Relaxed structures from a DFT study of O2 on P's site in free-standing monolayer phosphorene

They can include metastable forms and reference structures, such as a clean host or a free molecule. Learned potentials proposed many of the starting structures, and made any amorphous part.

A slab (O2P143, charge -1), relaxed in rev-vdW-DF2:
145
Lattice="19.8523 0 0 0 27.2467 0 0 0 18" pbc="T T F"
P 3.381 26.715 7.341
P 1.545 2.619 7.421
P 4.913 2.626 7.417
P 8.233 2.667 7.377
P 11.541 2.694 7.378
P 14.861 2.748 7.382
P 6.556 4.14 7.412
P 9.874 4.174 7.386
P 13.183 4.197 7.399
P 16.447 4.329 7.353
P 8.225 7.223 7.446
P 14.83 7.241 7.428
P 11.539 7.254 7.421
P 6.67 22.259 7.448
P 1.698 25.241 7.371
P 5.056 25.245 7.382
P 8.337 25.316 7.409
P 11.653 25.345 7.435
P 6.666 26.788 7.38
P 9.978 26.821 7.391
P 13.292 26.861 7.42
P 18.07 2.743 7.485
P 3.225 4.074 7.521
P 19.788 4.154 7.506
P 1.622 7.174 7.492
P 4.911 7.193 7.469
P 18.165 7.182 7.466
P 3.26 8.682 7.499
P 6.558 8.696 7.481
P 9.872 8.727 7.464
P 16.521 8.696 7.472
P 19.825 8.67 7.499
P 13.184 8.763 7.456
P 1.638 11.735 7.502
P 4.944 11.746 7.501
P 14.878 11.738 7.49
P 18.188 11.732 7.496
P 8.251 11.754 7.494
P 11.56 11.751 7.495
P 3.288 13.233 7.514
P 6.596 13.243 7.509
P 9.908 13.246 7.505
P 13.225 13.234 7.506
P 16.537 13.228 7.511
P 19.839 13.228 7.515
P 1.659 16.277 7.509
P 4.972 16.276 7.505
P 8.289 16.275 7.507
P 11.603 16.275 7.512
P 14.906 16.275 7.516
P 18.207 16.278 7.515
P 0.008 17.772 7.517
P 3.317 17.768 7.505
P 6.633 17.765 7.501
P 9.949 17.765 7.507
P 13.257 17.771 7.513
P 16.556 17.772 7.521
P 1.668 20.814 7.492
P 5.005 20.772 7.473
P 8.334 20.779 7.48
P 11.647 20.817 7.5
P 18.217 20.832 7.518
P 14.947 20.854 7.525
P 0.02 22.319 7.522
P 3.355 22.273 7.468
P 9.978 22.289 7.466
P 13.287 22.332 7.504
P 16.594 22.356 7.533
P 14.995 25.419 7.513
P 18.29 25.484 7.644
P 0.172 26.868 7.554
P 16.627 26.952 7.606
O 0.58 0.195 9.113
P 1.595 1.462 9.378
P 3.425 0.221 9.476
P 6.65 0.345 9.499
P 9.934 0.392 9.499
P 13.237 0.462 9.508
P 4.972 1.802 9.514
P 8.268 1.859 9.49
P 11.554 1.905 9.494
P 14.858 1.969 9.522
P 6.575 4.898 9.543
P 9.888 4.932 9.517
P 16.471 4.917 9.521
P 13.185 4.959 9.53
P 11.528 6.438 9.531
P 14.839 6.449 9.538
P 5.032 24.549 9.531
P 1.727 24.56 9.535
P 8.32 24.572 9.547
P 18.148 2.138 9.576
P 3.259 4.873 9.638
P 19.796 4.885 9.65
P 1.607 6.38 9.618
P 4.912 6.375 9.58
P 8.22 6.402 9.552
P 18.146 6.393 9.585
P 16.515 9.446 9.608
P 19.825 9.445 9.628
P 3.283 9.456 9.625
P 6.584 9.462 9.609
P 9.892 9.472 9.6
P 13.195 9.473 9.596
P 1.625 10.943 9.624
P 14.868 10.949 9.61
P 18.172 10.938 9.617
P 4.932 10.955 9.621
P 8.236 10.959 9.612
P 11.544 10.972 9.616
P -0.002 14.003 9.643
P 3.305 14.01 9.64
P 6.613 14.014 9.635
P 9.923 14.01 9.633
P 13.236 13.998 9.636
P 16.544 13.998 9.641
P 1.65 15.501 9.635
P 4.959 15.506 9.632
P 8.271 15.507 9.633
P 11.586 15.497 9.636
P 14.892 15.492 9.64
P 18.197 15.494 9.639
P 6.648 18.543 9.624
P 9.964 18.547 9.629
P 0.022 18.557 9.64
P 3.331 18.551 9.626
P 13.269 18.558 9.635
P 16.566 18.555 9.646
P 1.681 20.047 9.62
P 4.995 20.037 9.61
P 8.307 20.036 9.615
P 11.615 20.048 9.628
P 18.22 20.049 9.64
P 14.921 20.055 9.646
P 0.059 23.09 9.643
P 3.373 23.061 9.578
P 6.683 23.061 9.561
P 9.985 23.098 9.578
P 13.29 23.133 9.62
P 11.624 24.611 9.575
P 14.937 24.646 9.636
P 16.587 0.607 9.674
P 16.594 23.149 9.657
P 18.28 24.622 9.721
O 1.4 2.189 10.659
